Relaxed structures: I41/a NbO2(100) on R-3m RbHoO2(0001)

1 cell of NbO2(100) on 8 of RbHoO2(0001), with [001] along [1-100]; the film is strained by +0.7% and −0.3% in the plane and +0.2% along its normal. The learned potential PET-MAD placed the film on the substrate, for up to three pairs of terminations. DFT then relaxed up to 6 Å on each side of the interface, with the rest of the substrate held and the rest of the film rigid, and the same atoms of each slab alone.

The strained slab of I41/a NbO2(100) alone (64 Nb and 128 O atoms), relaxed in r2SCAN+rVV10:
192
Lattice="-5.1683 -2.9839 0 6.891 -11.9356 0 0 0 40.32" pbc="T T F"
O 1.395 -11.161 6.816
O 4.02 -9.649 6.837
O -2.036 -5.185 6.815
O 0.51 -3.719 6.836
Nb 2.771 -10.527 7.94
O -0.972 -10.047 7.949
O 1.73 -8.682 7.935
Nb -3.275 -6.061 7.937
O -4.348 -4.234 7.933
O -1.814 -2.577 7.949
O 1.073 -13.617 7.969
O 3.775 -12.25 7.963
Nb 0.055 -11.748 8.046
O -2.28 -7.788 7.962
O 0.255 -6.132 7.969
Nb -0.861 -4.32 8.047
Nb -0.186 -8.086 8.214
Nb -3.906 -2.277 8.213
Nb 2.143 -6.744 8.395
Nb -1.064 -0.639 8.395
O 1.421 -11.132 9.442
O 3.974 -9.651 9.444
O -2.073 -5.194 9.44
O 0.536 -3.68 9.443
O -0.308 -8.197 10.074
O -3.747 -2.226 10.073
O 2.251 -6.704 10.226
O -1.152 -0.712 10.226
O 0.797 -13.109 11.516
O 3.496 -11.751 11.498
O -0.578 -10.737 11.515
Nb 3.844 -9.77 11.474
O 1.951 -9.057 11.542
O -2.575 -7.298 11.496
O -0.05 -5.639 11.517
O -4.133 -4.614 11.537
Nb 0.703 -3.625 11.473
O -1.417 -3.265 11.511
Nb -1.415 -8.971 11.627
Nb -2.522 -1.654 11.625
Nb 1.941 -14.704 11.655
Nb 1.523 -11.103 11.689
Nb 0.764 -7.426 11.656
Nb -2.15 -5.266 11.692
O 2.268 -6.678 12.969
O -1.175 -0.717 12.969
O -0.366 -8.209 13.129
O -3.706 -2.184 13.128
O 4.042 -9.646 13.482
O 0.49 -3.732 13.478
O 1.404 -11.167 13.642
O -2.049 -5.194 13.644
Nb 2.081 -6.773 14.879
Nb -1.014 -0.617 14.879
O 1.103 -13.526 15.02
O 3.726 -12.192 15.015
Nb 2.929 -10.443 15.017
O -0.925 -10.11 15.009
Nb 5.071 -8.861 15.023
O 1.711 -8.8 15.014
O -2.321 -7.717 15.012
O 0.15 -6.119 15.015
O -4.247 -4.276 15.021
Nb -0.698 -4.24 15.023
Nb 1.736 -3.167 15.02
O -1.793 -2.659 15.014
Nb -0.191 -8.105 15.162
Nb -3.902 -2.282 15.16
O 1.394 -11.168 16.386
O -2.033 -5.196 16.381
O 4.026 -9.638 16.565
O 0.495 -3.731 16.57
O 2.315 -6.655 16.895
O -1.211 -0.759 16.896
O -0.326 -8.178 17.08
O -3.752 -2.202 17.082
Nb 1.552 -11.084 18.306
Nb -2.17 -5.263 18.305
O 0.807 -13.117 18.449
Nb 6.768 -11.877 18.446
O 3.438 -11.776 18.444
O -0.564 -10.714 18.447
O 1.883 -9.094 18.442
O -2.512 -7.252 18.441
Nb 1.074 -7.217 18.445
Nb 3.509 -6.143 18.441
O -0.039 -5.655 18.448
O -4.065 -4.568 18.445
Nb -2.262 -1.524 18.442
O -1.433 -3.263 18.454
Nb 3.827 -9.758 18.587
Nb 0.723 -3.609 18.587
O -0.314 -8.177 19.822
O -3.762 -2.202 19.823
O 2.324 -6.66 19.982
O -1.227 -0.749 19.983
O 1.352 -11.191 20.332
O -1.988 -5.17 20.336
O 3.98 -9.669 20.498
O 0.543 -3.708 20.496
Nb -0.153 -8.077 21.733
Nb -3.949 -2.297 21.733
O 1.011 -13.579 21.869
O 3.708 -12.193 21.866
Nb 0.164 -11.699 21.877
Nb 2.597 -10.626 21.873
O -0.931 -10.119 21.868
O 1.783 -8.752 21.875
O -2.303 -7.716 21.869
O 0.242 -6.066 21.874
Nb -3.101 -5.967 21.871
Nb -0.959 -4.385 21.877
O -4.319 -4.324 21.868
O -1.787 -2.65 21.863
Nb 2.128 -6.758 22.014
Nb -1.053 -0.645 22.015
O 3.997 -9.672 23.235
O 0.533 -3.708 23.24
O 1.356 -11.19 23.424
O -2.004 -5.162 23.419
O -3.715 -2.18 23.748
O -0.35 -8.219 23.75
O 2.278 -6.677 23.936
O -1.187 -0.718 23.934
Nb 3.859 -9.739 25.159
Nb 0.69 -3.624 25.16
Nb 1.935 -14.677 25.299
O 0.823 -13.115 25.302
O 3.517 -11.728 25.295
O -0.572 -10.723 25.308
Nb -1.4 -8.984 25.296
O 1.965 -9.044 25.298
Nb 0.738 -7.401 25.3
O -2.591 -7.3 25.297
O -0.054 -5.657 25.303
O -4.146 -4.618 25.296
O -1.425 -3.254 25.3
Nb -2.52 -1.667 25.294
Nb 1.584 -11.069 25.441
Nb -2.203 -5.283 25.441
O 2.268 -6.678 26.676
O -1.175 -0.717 26.676
O -0.366 -8.209 26.837
O -3.706 -2.184 26.836
O 4.042 -9.646 27.19
O 0.49 -3.732 27.186
O 1.404 -11.167 27.349
O -2.049 -5.194 27.352
Nb 5.798 -12.541 28.601
Nb -0.099 -11.756 28.584
Nb 2.12 -6.704 28.602
Nb -0.774 -4.188 28.587
Nb 2.921 -14.179 28.825
O 1.029 -13.517 28.769
O 3.721 -12.161 28.839
Nb 2.898 -10.361 28.784
O -0.952 -10.015 28.762
O 1.699 -8.753 28.794
Nb -0.187 -8.017 28.824
O -2.338 -7.699 28.84
O 0.18 -6.046 28.765
O -4.284 -4.246 28.802
Nb 1.681 -3.104 28.781
O -1.857 -2.581 28.767
O 1.333 -11.171 29.994
O -2.003 -5.137 29.994
O 4.165 -9.432 30.193
O 0.251 -3.748 30.197
O -0.305 -8.208 30.861
O 2.275 -6.723 30.877
O -3.75 -2.238 30.862
O -1.157 -0.747 30.881
Nb 1.555 -11.115 31.812
Nb -2.159 -5.3 31.809
Nb 3.839 -9.8 31.978
Nb 0.728 -3.639 31.985
Nb 1.75 -14.786 32.327
O 0.808 -13.068 32.288
O -0.492 -10.777 32.325
Nb -1.513 -9.113 32.279
Nb 0.917 -7.311 32.328
O -0.106 -5.639 32.288
O -1.431 -3.363 32.325
Nb -2.362 -1.644 32.284
O 3.395 -11.731 32.38
O 1.954 -9.228 32.418
O -2.546 -7.202 32.375
O -3.995 -4.707 32.421
O -0.311 -8.206 33.468
O 2.289 -6.711 33.49
O -3.749 -2.234 33.467
O -1.172 -0.754 33.495

The interface (24 Ho, 64 Nb, 176 O and 24 Rb atoms), relaxed in r2SCAN+rVV10:
288
Lattice="-5.1683 -2.9839 0 6.891 -11.9356 0 0 0 61.44" pbc="T T F"
Rb 3.316 -12.013 6.757
Rb 1.593 -9.029 6.757
Rb -0.129 -6.045 6.757
Rb -1.852 -3.061 6.757
O 5.101 -12.967 8.597
O 3.378 -9.983 8.597
O 1.655 -6.999 8.597
O -0.068 -4.015 8.597
O 1.762 -12.904 8.705
O 0.04 -9.92 8.705
O -1.683 -6.936 8.705
O -3.406 -3.952 8.705
Ho 5.173 -10.936 9.697
Ho 3.45 -7.952 9.697
Ho 1.727 -4.968 9.697
Ho 0.005 -1.984 9.697
Ho 3.429 -13.931 9.843
Ho 1.706 -10.948 9.843
Ho -0.016 -7.964 9.843
Ho -1.739 -4.98 9.843
O 6.852 -11.955 10.919
O 5.129 -8.971 10.919
O 3.407 -5.987 10.919
O 1.684 -3.003 10.919
O 3.466 -11.92 10.971
O 1.743 -8.936 10.971
O 0.02 -5.952 10.971
O -1.703 -2.969 10.971
Rb 1.723 -12.93 13.02
Rb 0 -9.946 13.02
Rb 3.446 -9.946 13.02
Rb -1.723 -6.962 13.02
Rb 1.723 -6.962 13.02
Rb -3.446 -3.978 13.02
Rb 0 -3.979 13.02
Rb -1.723 -0.995 13.02
O 1.723 -10.941 15.12
O 5.168 -10.941 15.12
O 0 -7.957 15.12
O 3.446 -7.957 15.12
O -1.723 -4.973 15.12
O 1.723 -4.973 15.12
O -3.446 -1.989 15.12
O 0 -1.989 15.12
Ho 3.446 -11.936 16.257
Ho 1.723 -8.952 16.257
Ho 5.168 -8.952 16.257
Ho 0 -5.968 16.257
Ho 3.445 -5.968 16.257
Ho -1.723 -2.984 16.257
Ho 1.723 -2.984 16.257
Ho 0 0 16.257
O 1.723 -12.93 17.395
O 0 -9.946 17.395
O 3.446 -9.946 17.395
O -1.723 -6.962 17.395
O 1.723 -6.962 17.395
O -3.446 -3.978 17.395
O 0 -3.979 17.395
O -1.723 -0.995 17.395
Rb 1.723 -10.941 19.495
Rb 5.168 -10.941 19.495
Rb 0 -7.957 19.495
Rb 3.446 -7.957 19.495
Rb -1.723 -4.973 19.495
Rb 1.723 -4.973 19.495
Rb -3.446 -1.989 19.495
Rb 0 -1.989 19.495
O -0.023 -5.981 21.548
O -1.75 -2.991 21.548
O 1.752 -14.896 21.607
O 0.033 -11.913 21.607
O 3.421 -11.948 21.553
O 1.697 -8.962 21.553
O -1.69 -8.931 21.607
O -3.412 -5.944 21.599
Ho 5.172 -12.92 22.672
Ho 3.455 -9.937 22.669
Ho 1.73 -6.957 22.674
Ho 0.01 -3.969 22.657
Ho 1.711 -12.933 22.811
Ho -0.011 -9.949 22.811
Ho -1.734 -6.966 22.803
Ho -3.459 -3.981 22.8
O 5.12 -10.965 23.776
O 3.399 -7.981 23.774
O 1.675 -4.993 23.765
O -0.046 -2.014 23.766
O 3.502 -13.888 23.877
O 1.787 -10.901 23.866
O 0.057 -7.918 23.876
O -1.659 -4.93 23.857
Rb 0.096 -5.868 25.737
Rb -1.608 -2.931 25.729
Rb 3.53 -11.829 25.777
Rb 1.855 -8.923 25.776
O 1.449 -11.086 27.913
O 3.87 -9.687 27.913
O -2.004 -5.124 27.864
O 0.456 -3.686 27.851
Nb -0.005 -11.732 28.857
O -1.029 -9.982 28.898
O 0.244 -6.139 28.948
Nb -3.296 -5.99 28.892
O 1.015 -13.581 28.989
O -2.31 -7.764 28.96
O -4.369 -4.238 29.007
O -1.867 -2.561 29.015
O 1.679 -8.643 29.063
O 3.687 -12.178 29.195
Nb -0.825 -4.237 29.204
Nb 2.897 -14.205 29.267
Nb -0.254 -8.062 29.306
Nb 5.795 -12.543 29.451
Nb 2.752 -10.487 29.466
Nb 2.129 -6.693 29.467
O 1.187 -11.14 30.483
O 4.073 -9.473 30.517
O -2.106 -5.184 30.49
O 0.535 -3.676 30.478
O -0.443 -8.151 31.141
O -3.755 -2.216 31.143
O 2.252 -6.612 31.286
O -1.196 -0.703 31.287
Nb 1.553 -11.034 32.5
O -0.103 -5.587 32.532
Nb -2.235 -5.239 32.534
O -4.204 -4.616 32.549
O 0.759 -13.092 32.555
O -0.62 -10.647 32.619
O 1.889 -8.987 32.566
O -2.654 -7.252 32.572
O -1.445 -3.241 32.552
Nb 1.862 -14.648 32.682
O 3.532 -11.75 32.65
Nb 3.803 -9.72 32.656
Nb -1.443 -8.941 32.733
Nb 0.747 -7.371 32.677
Nb -2.581 -1.6 32.7
Nb 0.61 -3.608 32.777
O 2.229 -6.663 34.006
O -1.198 -0.691 34.001
O 3.053 -14.145 34.19
O -0.308 -8.117 34.185
O 1.347 -11.173 34.516
O -2.019 -5.134 34.514
O 3.974 -9.632 34.702
O 0.509 -3.672 34.7
Nb 5.556 -12.694 35.925
Nb 2.387 -6.579 35.926
O 1.125 -13.677 36.074
O 3.661 -11.999 36.064
Nb 0.296 -11.938 36.062
Nb 2.435 -10.355 36.066
O -0.895 -10.254 36.063
O 1.642 -8.611 36.069
O -2.45 -7.572 36.062
O 0.271 -6.209 36.066
Nb -3.26 -5.696 36.065
Nb -0.824 -4.622 36.06
O -4.372 -4.134 36.068
O -1.677 -2.747 36.061
Nb -0.506 -8.237 36.207
Nb -3.611 -2.088 36.207
O 3.964 -9.633 37.442
O 0.521 -3.672 37.442
O 1.331 -11.163 37.603
O -2.01 -5.139 37.602
O 2.187 -6.686 37.952
O -1.153 -0.664 37.956
O 3.101 -14.122 38.115
O -0.353 -8.148 38.118
Nb 3.777 -9.728 39.352
Nb 0.682 -3.572 39.353
O 0.771 -13.065 39.482
O 3.407 -11.755 39.488
Nb 6.767 -11.816 39.496
O -0.625 -10.672 39.486
O 1.846 -9.074 39.488
O -2.551 -7.231 39.495
Nb 0.999 -7.194 39.497
Nb 3.432 -6.121 39.493
O -0.097 -5.614 39.488
O -4.092 -4.545 39.494
O -1.468 -3.211 39.489
Nb -2.266 -1.462 39.491
Nb 1.505 -11.059 39.635
Nb -2.205 -5.237 39.634
O 3.09 -14.123 40.859
O -0.336 -8.151 40.855
O 5.722 -12.593 41.039
O 2.191 -6.685 41.044
O 4.011 -9.61 41.368
O 0.485 -3.713 41.37
O 1.37 -11.132 41.554
O -2.055 -5.156 41.556
Nb -0.474 -8.218 42.778
Nb -3.643 -2.103 42.78
O 1.133 -13.669 42.92
O 3.58 -12.048 42.916
O -0.816 -10.206 42.915
Nb 2.77 -10.172 42.919
Nb 5.205 -9.097 42.914
O 1.658 -8.61 42.922
O -2.368 -7.523 42.918
O 0.263 -6.218 42.928
Nb -0.565 -4.479 42.916
O -4.388 -4.136 42.923
Nb 1.573 -2.896 42.92
O -1.756 -2.795 42.917
Nb 5.523 -12.713 43.061
Nb 2.419 -6.564 43.061
O 1.382 -11.132 44.296
O -2.066 -5.157 44.296
O 4.02 -9.614 44.456
O 0.469 -3.704 44.457
O 3.048 -14.146 44.806
O -0.292 -8.124 44.809
O 5.677 -12.624 44.971
O 2.239 -6.662 44.969
Nb 1.544 -11.031 46.207
Nb -2.252 -5.252 46.206
O 0.765 -13.073 46.342
O 3.479 -11.707 46.348
O -0.607 -10.67 46.343
O 1.938 -9.021 46.348
Nb -1.404 -8.922 46.345
O -2.622 -7.279 46.342
O -0.09 -5.605 46.336
O -4.184 -4.598 46.342
O -1.486 -3.212 46.34
Nb -2.598 -1.645 46.347
Nb 1.86 -14.654 46.351
Nb 0.738 -7.34 46.35
Nb 3.824 -9.713 46.487
Nb 0.644 -3.6 46.489
O 2.229 -6.663 47.713
O -1.198 -0.691 47.709
O 3.053 -14.145 47.898
O -0.308 -8.117 47.892
O 1.347 -11.173 48.224
O -2.019 -5.134 48.222
O 3.974 -9.632 48.41
O 0.509 -3.672 48.408
Nb 0.309 -12.023 49.635
Nb -0.757 -4.678 49.632
Nb 2.385 -6.656 49.657
Nb -1.281 -0.813 49.656
O 1.155 -13.765 49.816
O 3.718 -12.023 49.829
Nb 2.48 -10.437 49.83
O -0.874 -10.296 49.805
O -2.468 -7.636 49.826
O 0.321 -6.289 49.813
Nb -3.218 -5.769 49.826
O -1.667 -2.797 49.811
O 1.647 -8.652 49.868
Nb -0.498 -8.304 49.863
O -4.353 -4.158 49.873
Nb -3.581 -2.129 49.865
O 4.042 -9.629 51.053
O 0.471 -3.733 51.053
O 1.195 -11.344 51.243
O -1.792 -5.113 51.238
O 3.085 -14.088 51.908
O 5.683 -12.63 51.917
O -0.364 -8.125 51.906
O 2.244 -6.657 51.917
Nb 3.825 -9.697 52.861
Nb 0.639 -3.579 52.864
Nb 1.54 -11.015 53.038
Nb -2.247 -5.245 53.033
Nb 1.697 -14.7 53.328
O -0.602 -10.732 53.347
Nb 0.86 -7.225 53.32
O -1.427 -3.251 53.345
O 0.696 -13.022 53.372
O 1.981 -9.09 53.44
Nb -1.58 -9.033 53.379
O -0.098 -5.524 53.371
O -4.136 -4.665 53.441
Nb -2.404 -1.555 53.372
O 3.423 -11.593 53.458
O -2.689 -7.166 53.462
O 3.086 -14.106 54.507
O 5.68 -12.605 54.542
O -0.34 -8.135 54.507
O 2.223 -6.644 54.539

The strained slab of I41/a NbO2(100) alone (64 Nb and 128 O atoms), relaxed in r2SCAN+rVV10:
192
Lattice="-5.1683 -2.9839 0 6.891 -11.9356 0 0 0 40.32" pbc="T T F"
O 1.389 -11.129 6.846
O 4.012 -9.622 6.819
O -2.034 -5.148 6.845
O 0.514 -3.682 6.818
O 3.702 -12.088 7.932
Nb 2.649 -10.245 7.949
O -2.369 -7.634 7.932
Nb -3.427 -5.796 7.943
O 1.178 -13.739 7.956
Nb 0.187 -12.016 8.046
O -0.894 -10.183 7.974
O 1.629 -8.532 7.969
O 0.322 -6.275 7.958
Nb -0.662 -4.549 8.05
O -4.412 -4.062 7.967
O -1.721 -2.702 7.973
Nb -0.462 -8.234 8.215
Nb -3.625 -2.102 8.215
Nb 2.377 -6.59 8.397
Nb -1.298 -0.756 8.398
O 3.986 -9.641 9.443
O 0.543 -3.672 9.441
O 1.441 -11.137 9.459
O -2.06 -5.196 9.458
O 3.111 -14.087 10.082
O -0.343 -8.123 10.081
O 5.681 -12.617 10.228
O 2.27 -6.629 10.228
O 0.779 -13.056 11.52
Nb 1.556 -11.015 11.485
O -0.582 -10.664 11.527
O 1.968 -8.994 11.517
O -0.067 -5.585 11.517
Nb -2.221 -5.234 11.484
O -4.181 -4.586 11.512
O -1.452 -3.208 11.522
Nb 1.885 -14.658 11.631
O 3.533 -11.679 11.563
O -2.632 -7.276 11.562
Nb 0.766 -7.347 11.63
Nb 3.871 -9.684 11.685
Nb -1.423 -8.897 11.656
Nb 0.636 -3.593 11.685
Nb -2.571 -1.601 11.658
O 2.248 -6.653 12.96
O -1.179 -0.681 12.955
O 3.072 -14.135 13.144
O -0.289 -8.106 13.139
O 1.366 -11.163 13.47
O -2 -5.124 13.468
O 3.993 -9.622 13.656
O 0.528 -3.662 13.654
Nb 5.575 -12.684 14.879
Nb 2.406 -6.569 14.88
O 1.144 -13.667 15.028
O 3.68 -11.988 15.018
Nb 0.315 -11.928 15.016
Nb 2.454 -10.345 15.02
O -0.876 -10.244 15.017
O 1.661 -8.601 15.023
O -2.431 -7.562 15.016
O 0.29 -6.199 15.02
Nb -3.241 -5.686 15.019
Nb -0.805 -4.611 15.014
O -4.353 -4.124 15.022
O -1.658 -2.736 15.015
Nb -0.487 -8.227 15.161
Nb -3.592 -2.078 15.161
O 3.983 -9.622 16.396
O 0.54 -3.662 16.396
O 1.35 -11.153 16.557
O -1.991 -5.128 16.556
O 2.206 -6.676 16.906
O -1.134 -0.654 16.91
O -0.334 -8.138 17.072
O -3.771 -2.176 17.07
Nb 3.796 -9.718 18.307
Nb 0.701 -3.561 18.307
O 0.79 -13.054 18.437
O 3.426 -11.744 18.442
O -0.606 -10.662 18.44
O 1.865 -9.063 18.442
O -2.532 -7.221 18.449
Nb 3.451 -6.111 18.447
O -0.078 -5.603 18.442
O -4.073 -4.535 18.448
O -1.449 -3.2 18.443
Nb -2.247 -1.452 18.445
Nb 6.786 -11.806 18.45
Nb 1.018 -7.184 18.451
Nb 1.524 -11.049 18.589
Nb -2.186 -5.226 18.588
O 3.109 -14.113 19.814
O -0.317 -8.141 19.809
O 5.741 -12.582 19.993
O 2.21 -6.675 19.998
O 4.03 -9.6 20.322
O 0.504 -3.703 20.324
O 1.389 -11.122 20.508
O -2.036 -5.146 20.51
Nb -0.455 -8.208 21.733
Nb -3.624 -2.093 21.734
O 1.152 -13.658 21.874
O 3.599 -12.038 21.87
O -0.797 -10.196 21.869
Nb 2.789 -10.162 21.873
Nb 5.224 -9.087 21.868
O 1.677 -8.6 21.876
O -2.349 -7.513 21.872
O 0.282 -6.207 21.882
Nb -0.546 -4.468 21.87
O -4.369 -4.125 21.877
Nb 1.592 -2.885 21.874
O -1.737 -2.784 21.871
Nb 5.542 -12.703 22.015
Nb 2.438 -6.554 22.015
O 1.401 -11.121 23.25
O -2.047 -5.146 23.25
O 4.039 -9.604 23.41
O 0.488 -3.693 23.411
O 3.067 -14.136 23.76
O -0.273 -8.114 23.764
O 5.696 -12.614 23.926
O 2.258 -6.652 23.923
Nb 1.563 -11.021 25.161
Nb -2.233 -5.242 25.16
Nb 1.879 -14.644 25.305
O 0.784 -13.063 25.296
O 3.498 -11.697 25.303
O -0.588 -10.66 25.297
O 1.957 -9.011 25.302
Nb -1.385 -8.912 25.299
O -2.603 -7.269 25.296
Nb 0.757 -7.33 25.304
O -0.071 -5.595 25.29
O -4.165 -4.587 25.296
O -1.468 -3.202 25.294
Nb -2.578 -1.635 25.301
Nb 3.843 -9.702 25.441
Nb 0.663 -3.59 25.443
O 2.248 -6.653 26.667
O -1.179 -0.681 26.663
O -0.289 -8.106 26.847
O 3.072 -14.135 26.852
O 1.366 -11.163 27.178
O -2 -5.124 27.176
O 3.993 -9.622 27.364
O 0.528 -3.662 27.362
Nb 0.328 -12.013 28.589
Nb 2.404 -6.646 28.611
Nb -0.738 -4.667 28.587
Nb -1.262 -0.803 28.61
O 1.174 -13.755 28.77
O 3.737 -12.013 28.784
Nb 2.499 -10.427 28.784
O -0.855 -10.286 28.759
O 1.666 -8.642 28.822
Nb -0.479 -8.293 28.817
O -2.449 -7.626 28.78
O 0.34 -6.279 28.767
Nb -3.199 -5.759 28.781
O -4.334 -4.148 28.827
O -1.648 -2.786 28.765
Nb -3.562 -2.119 28.82
O 4.061 -9.619 30.007
O 0.49 -3.722 30.007
O 1.214 -11.333 30.197
O -1.773 -5.103 30.192
O 3.104 -14.078 30.862
O 5.702 -12.619 30.872
O -0.345 -8.114 30.861
O 2.263 -6.647 30.871
Nb 3.844 -9.687 31.815
Nb 0.658 -3.569 31.818
Nb 1.559 -11.005 31.992
Nb -2.227 -5.235 31.987
Nb 1.716 -14.689 32.282
O 0.715 -13.012 32.327
O -0.583 -10.722 32.301
Nb -1.561 -9.023 32.333
Nb 0.879 -7.215 32.274
O -0.079 -5.514 32.325
O -1.408 -3.241 32.3
Nb -2.385 -1.545 32.326
O 3.442 -11.582 32.412
O 2 -9.08 32.394
O -2.67 -7.156 32.416
O -4.117 -4.654 32.396
O 3.105 -14.096 33.461
O 5.699 -12.594 33.496
O -0.321 -8.124 33.461
O 2.242 -6.633 33.493
